Relaxed point defects in SrCa3Se4 (Pm-3m)

Each is one defect in a periodic cell, named by the atoms that it adds and removes. Nearby atoms may have rearranged, and its site needn't be the most stable one. Unless it was free, the lattice is the bulk crystal's, which may come from another functional.

Sr in place of one Se atom (Ca18Se23Sr7, charge +3, atomic moments summing to 0.2 μB), loosely relaxed in r2SCAN+rVV10:
48
Lattice="-6.0036 -6.0036 6.0036 -6.0036 6.0036 6.0036 -6.0036 0 -12.0072" pbc="T T T"
Se -5.838 0.153 -8.984
Ca -8.835 -2.813 -6.581
Sr -11.998 0.016 -5.997
Se -8.977 -0.015 -6.006
Sr -5.966 0.036 -5.974
Se -11.991 3.016 -5.993
Ca -9.063 2.966 -5.965
Se -11.806 -2.985 -5.796
Sr -9.759 -3.816 -3.747
Ca -11.973 2.965 -3.063
Se -12.009 -0.02 -2.973
Se -5.983 -0.024 -2.993
Ca -2.983 0.019 -2.985
Se -8.988 2.744 -2.992
Ca -5.923 2.941 -2.971
Ca -8.943 -0.061 -2.941
Ca -12.578 -2.817 -2.82
Se -8.982 -5.961 -0.028
Se -12.015 -2.968 -0.005
Se -6.01 -2.992 -0.026
Sr -11.98 0.035 0.036
Se -9.001 -0.032 0.022
Sr -5.998 0.01 0.013
Se -2.992 0.056 0.002
Ca -8.99 2.935 0.049
Se -12.02 3.035 -0.024
Se -6.034 3.017 -0.01
Ca -8.956 -2.96 0.178
Se -14.988 0.158 0.17
Ca -3.065 0.066 2.935
Ca -6.006 -2.977 2.952
Se -12.03 0.029 3.023
Ca -8.983 -0.008 3.031
Se -6.003 -0.013 3.02
Ca -11.88 3.041 3.032
Se -9.014 3.01 2.97
Ca -6.11 3.016 2.992
Se -3.246 3.059 3.041
Se -8.975 -2.996 3.064
Ca -14.812 -0.601 3.195
Ca -9.002 3.02 5.892
Ca -9.069 -2.975 6.007
Sr -11.974 0.015 6.031
Se -8.981 -0.005 6.006
Sr -6.03 5.992 5.981
Se -8.97 3.057 8.755
Ca -9.071 0.072 8.946
Se -12.007 0.06 9.023

Ca in place of one Se atom (Ca19Se23Sr6, charge +2), loosely relaxed in r2SCAN+rVV10:
48
Lattice="-6.0036 -6.0036 6.0036 -6.0036 6.0036 6.0036 -6.0036 0 -12.0072" pbc="T T T"
Se -5.833 0.159 -8.987
Ca -8.795 -2.765 -6.488
Se -8.966 0.054 -6.055
Sr -11.983 0.023 -5.987
Sr -5.952 0.056 -5.971
Se -12 3.024 -5.996
Ca -9.056 3.004 -5.955
Se -11.82 -2.982 -5.809
Ca -9.863 -3.903 -3.852
Ca -11.964 3.003 -3.054
Ca -6.003 -2.998 -2.991
Ca -8.985 -0.129 -2.98
Se -5.994 -0.032 -2.992
Ca -3 -0.001 -2.987
Se -12.054 0.053 -2.965
Se -8.979 2.764 -2.981
Ca -5.923 2.93 -2.969
Ca -12.486 -2.763 -2.78
Se -11.968 3.055 -0.057
Se -12.054 -2.95 0.049
Ca -8.976 -2.998 0.039
Se -6.002 -3.002 -0.014
Se -9 -0.04 0.014
Sr -6.005 -0.005 0.007
Se -2.994 0.049 0.002
Sr -0.03 -0.007 -0.021
Se -6.01 3.003 0.005
Se -8.97 5.981 0.033
Sr -11.978 0.055 0.05
Ca -8.982 2.924 0.056
Se -14.996 0.16 0.173
Ca -3.047 0.091 2.937
Se -8.968 -3.013 3.024
Ca -6.006 -2.98 2.954
Se -11.968 -0.03 3.036
Ca -8.981 -0.022 3.016
Se -5.996 -0.01 3.024
Se -9.042 2.992 2.989
Ca -6.1 3.013 2.996
Se -3.195 3.081 3.036
Ca -14.779 -0.53 3.226
Ca -9.017 3.013 5.915
Ca -9.042 -2.982 5.997
Sr -11.968 0.007 6.036
Se -8.969 -0.009 6.012
Se -8.97 3.08 8.81
Se -12.004 0.051 9.03
Ca -9.062 0.092 8.967

Ca in place of one Se atom (Ca19Se23Sr6, charge +4), loosely relaxed in r2SCAN+rVV10:
48
Lattice="-6.0036 -6.0036 6.0036 -6.0036 6.0036 6.0036 -6.0036 0 -12.0072" pbc="T T T"
Se -5.804 0.196 -8.983
Ca -8.81 -2.799 -6.594
Sr -11.995 0.018 -5.999
Se -8.969 -0.018 -5.985
Sr -5.957 0.044 -5.972
Se -11.985 3.014 -5.983
Ca -9.065 2.971 -5.951
Se -11.782 -2.986 -5.773
Ca -9.973 -3.995 -3.975
Ca -11.966 2.967 -3.066
Se -6.039 -0.073 -2.998
Se -11.984 -0.02 -2.969
Ca -2.981 0.013 -2.971
Ca -8.975 0.083 -2.974
Se -8.986 2.824 -2.985
Ca -5.925 2.936 -2.954
Ca -12.568 -2.8 -2.786
Se -6.065 -2.996 -0.084
Se -8.977 -5.945 0
Se -12.003 -2.959 0.016
Se -9.009 -0.087 -0.034
Sr -11.983 0.047 0.043
Sr -6.006 0.002 0.01
Se -3.002 0.049 0.008
Ca -8.979 2.928 0.049
Se -12.016 3.046 -0.012
Se -6.04 3.011 -0.009
Se -14.993 0.199 0.199
Ca -8.986 -2.996 0.315
Ca -5.996 -2.977 2.921
Ca -3.082 0.073 2.933
Se -12.004 0.049 3.025
Ca -8.967 -0.015 3.038
Se -6 -0.023 3.02
Ca -11.745 3.012 3.001
Se -8.954 3.005 2.966
Ca -6.084 3.012 2.994
Se -8.971 -3.003 3.129
Se -3.232 3.068 3.063
Ca -14.771 -0.534 3.238
Ca -9 3.013 5.888
Ca -9.089 -2.979 6.044
Sr -11.967 0.011 6.034
Se -8.973 -0.007 6.012
Sr -6.058 5.967 5.957
Se -8.965 3.068 8.746
Ca -9.065 0.085 8.936
Se -11.998 0.068 9.021

Ca in place of one Se atom (Ca19Se23Sr6, charge +3, atomic moments summing to 0.2 μB), loosely relaxed in r2SCAN+rVV10:
48
Lattice="-6.0036 -6.0036 6.0036 -6.0036 6.0036 6.0036 -6.0036 0 -12.0072" pbc="T T T"
Se -5.818 0.175 -8.985
Ca -8.795 -2.77 -6.536
Sr -11.989 0.021 -5.993
Se -8.966 0.024 -6.024
Sr -5.953 0.054 -5.97
Se -11.991 3.018 -5.989
Ca -9.057 2.986 -5.954
Se -11.803 -2.982 -5.793
Ca -9.941 -3.971 -3.942
Ca -11.962 2.984 -3.057
Ca -8.979 -0.058 -2.976
Se -12.023 0.022 -2.966
Se -6.01 -0.048 -2.992
Ca -2.991 0.005 -2.978
Se -8.981 2.779 -2.982
Ca -5.925 2.934 -2.959
Ca -12.526 -2.774 -2.774
Se -8.971 -5.988 0.022
Se -12.027 -2.952 0.038
Se -6.026 -2.999 -0.042
Se -9.001 -0.058 -0.002
Sr -6.004 0.001 0.011
Sr -11.978 0.053 0.049
Se -3.001 0.054 0.006
Se -6.022 3.008 0.001
Se -11.986 3.053 -0.035
Ca -8.977 2.925 0.054
Ca -8.979 -2.993 0.158
Se -14.994 0.173 0.181
Ca -6.002 -2.975 2.941
Ca -3.063 0.089 2.936
Se -11.984 0.009 3.033
Ca -8.974 -0.018 3.027
Se -5.998 -0.012 3.022
Ca -11.893 3.011 3.009
Se -9.01 2.998 2.978
Ca -6.094 3.014 2.996
Se -3.212 3.077 3.048
Se -8.971 -3.007 3.063
Ca -14.769 -0.54 3.241
Ca -9.012 3.015 5.904
Ca -9.063 -2.975 6.017
Sr -11.964 0.008 6.037
Se -8.971 -0.005 6.01
Sr -6.056 5.977 5.963
Se -8.967 3.076 8.782
Ca -9.062 0.088 8.95
Se -12 0.061 9.024

Se in place of one Sr atom (Ca36Se49Sr11, charge +2), relaxed in r2SCAN+rVV10:
96
Lattice="6.0036 12.0072 6.0036 6.0036 6.0036 -12.0072 -6.0036 12.0072 -6.0036" pbc="T T T"
Se -0.002 18.009 -15.3
Ca 2.983 9.025 -12.006
Sr 0.001 12.007 -12.007
Se 3.015 11.985 -12.004
Se 0.004 15.021 -12.029
Ca 3.012 15 -12.005
Sr 0.003 18.015 -12.039
Se 2.993 18.011 -12.026
Ca 3.007 21.022 -12.005
Se 3.007 24.036 -12.004
Ca 2.98 6.003 -8.984
Ca 0 9.005 -9.005
Se 3.006 8.997 -9.012
Ca 6.001 9.027 -8.981
Ca -2.981 12.007 -9.026
Se -0.023 12.011 -8.993
Ca 2.993 12.009 -8.994
Se 6.001 11.985 -9.011
Se -3.007 15.001 -9
Ca 0.004 15.019 -9.014
Se 3.003 15.007 -9.007
Ca 6.003 14.999 -9.012
Se 0.005 18.013 -9.035
Ca 3.007 18.011 -9.008
Se 6.025 18.01 -8.998
Se 3.004 21.015 -9.006
Ca 6.003 21.02 -9.014
Ca 2.989 24.013 -8.996
Se 6 24.036 -9.017
Ca 6.001 26.995 -8.986
Ca 3.002 3.002 -6.004
Sr -0.001 6.004 -6.003
Se 3.014 6.008 -6.026
Se -0.023 9.018 -6.001
Ca 2.991 9.016 -5.999
Se 6.004 8.997 -6.022
Se -3.292 12.004 -6.005
Sr -0.034 12.011 -5.999
Se 2.971 12.009 -5.999
Sr 5.989 12.008 -5.99
Ca -2.978 15.03 -6.005
Se -0.019 15 -6.003
Ca 3.002 15.009 -6.003
Se 6.023 15.018 -6.004
Ca 8.983 14.988 -6.002
Sr 0.014 18.01 -6.017
Se 3.033 18.009 -6.007
Sr 6.037 18.007 -6.008
Se 9.295 18.014 -6.002
Se 0 21.021 -5.984
Ca 3.012 21.001 -6.007
Se 6.027 21 -6.006
Se 2.99 24.01 -5.981
Ca 0.003 3.021 -3.023
Ca -3.002 6.003 -3.002
Se 0.004 5.981 -2.989
Ca 3.014 6.004 -3.011
Se -3.011 9.01 -3.01
Ca 0.001 8.997 -2.993
Se 3 9.003 -3.001
Ca 6.004 9.005 -3.001
Ca -2.98 12.006 -2.979
Se -0.021 12.007 -3.009
Ca 2.997 12.007 -2.999
Se 5.998 12.005 -2.971
Se -3.011 15.002 -3.011
Ca 0.001 15.019 -2.995
Se 3.001 15.011 -3
Ca 6 14.998 -2.993
Se 9.011 15.017 -3.007
Se 0.002 18.032 -2.996
Ca 3.01 18.009 -3.013
Se 6.026 18.007 -3.014
Ca 0.002 20.99 -3.025
Se 2.997 21.02 -2.995
Se 0 0.002 0.001
Se 0.002 2.713 0.001
Sr 0.004 5.973 0.004
Se 2.997 5.982 -0.003
Se 0.002 8.979 0
Ca 2.997 8.995 -0.001
Sr 0 12.007 0
Se 3.011 12.007 0.019
Sr 6.001 12.003 0.032
Se -0.001 15.036 0
Ca 2.992 15.017 -0.002
Se 6 14.997 0.022
Sr -0.004 18.042 -0.004
Se 2.989 18.032 -0.003
Ca 3.019 20.992 -0.001
Se -0.002 21.298 -0.001
Ca 3.002 6.003 3.002
Se 3.011 9.012 3.011
Ca 2.981 12.008 2.98
Se 3.011 15.003 3.01
Se 6.006 12.009 3.292

One Sr vacancy (Ca36Se48Sr11, charge -2), relaxed in r2SCAN+rVV10:
95
Lattice="6.0036 12.0072 6.0036 6.0036 6.0036 -12.0072 -6.0036 12.0072 -6.0036" pbc="T T T"
Se 0.002 18.008 -15.038
Sr 0.002 18.016 -12.051
Ca 3.081 8.932 -12.008
Sr 0.007 12.007 -12.014
Se 3.003 12.006 -12.009
Ca -2.999 15.01 -12.012
Se 0.004 15.009 -12.012
Ca 3.003 15.007 -12.022
Se 3.007 18.009 -12.015
Ca 2.998 21.011 -12.02
Se 3.003 24.016 -12.008
Ca 3.079 6.003 -9.082
Ca 6.002 8.928 -9.081
Ca 6.005 27.089 -9.084
Ca 0.005 9.004 -9.008
Se 2.996 9.009 -9.002
Se 0.002 12.006 -9.014
Ca 3.005 11.994 -9.014
Se 6.004 12.006 -9.006
Se -2.991 15.014 -9.019
Ca -0.003 15.003 -9.01
Se 3.006 15.005 -9.011
Ca 6.017 15.011 -9.002
Se 0.008 18.01 -9.02
Ca 3.014 18.01 -9.017
Se 6.012 18.012 -9.011
Ca 0.004 21.013 -9.009
Se 3.008 21.016 -9.01
Ca 6.019 21.014 -9.006
Ca 3.011 24.026 -9.008
Se 6.005 24.015 -9.007
Ca -3.07 12.007 -8.937
Sr 0.004 6.003 -6.008
Se 3.002 6.003 -6.008
Se 0 9.006 -6.005
Ca 3.003 8.998 -6.016
Se 6.003 9.012 -6.004
Se -3.024 12.006 -6.008
Sr -0.038 12.013 -6.007
Se 2.993 12.006 -6.004
Sr 6.005 12.007 -6.005
Ca -3.072 14.931 -6.012
Se 0.006 15.017 -6.011
Ca 3.005 15.008 -6.007
Se 6.004 15.002 -6.003
Ca 9.082 15.086 -6.002
Sr 0.004 18.011 -6.007
Se 3.016 18.011 -6.011
Sr 6.048 18.005 -6.006
Se 9.035 18.013 -6.005
Se 0.007 21.005 -6.01
Ca 3.007 21.018 -6
Se 6.009 21.012 -6.007
Se 3.012 24.016 -6.005
Ca -3.077 12.007 -3.085
Ca -3 6.003 -3.004
Se 0.003 6.002 -3.01
Ca 3.001 5.992 -3.006
Se -2.995 8.999 -3.002
Ca -0.008 9.003 -3.007
Se 3.003 9.003 -3.005
Se 0 12.006 -3
Ca 2.999 12.007 -2.999
Se 6.004 12.008 -2.993
Se -2.996 15.016 -3.002
Ca -0.006 15.009 -3.012
Se 3.005 15.011 -3.003
Ca 6.016 15.015 -3.003
Se 9.002 15.005 -2.996
Ca -2.998 18.011 -3.005
Se 0.006 18.013 -3.006
Ca 3.007 18.022 -3
Se 6.009 18.011 -3.003
Se 3.016 21.008 -3.012
Ca 0.006 2.927 -2.926
Ca 0.009 21.09 -2.931
Se 0.005 2.978 0.001
Sr 0.001 5.964 -0.006
Se 3.006 6.001 -0.005
Se 0.006 8.995 -0.001
Ca 3.013 9.005 0.006
Sr 0.001 12.007 -0.001
Se 3.001 12.007 0
Sr 6.009 12.001 0.038
Se 0.001 15.019 -0.006
Ca 3.008 15.011 0.008
Se 6.006 15.008 0
Se 3.01 18.012 -0.002
Sr 0.006 18.05 -0.001
Se -0.001 21.036 -0.005
Ca 2.927 21.087 -0.006
Se 3.003 8.998 2.996
Se 6.008 12.009 3.024
Se 3.002 15.014 2.995
Ca 3.085 12.007 3.078
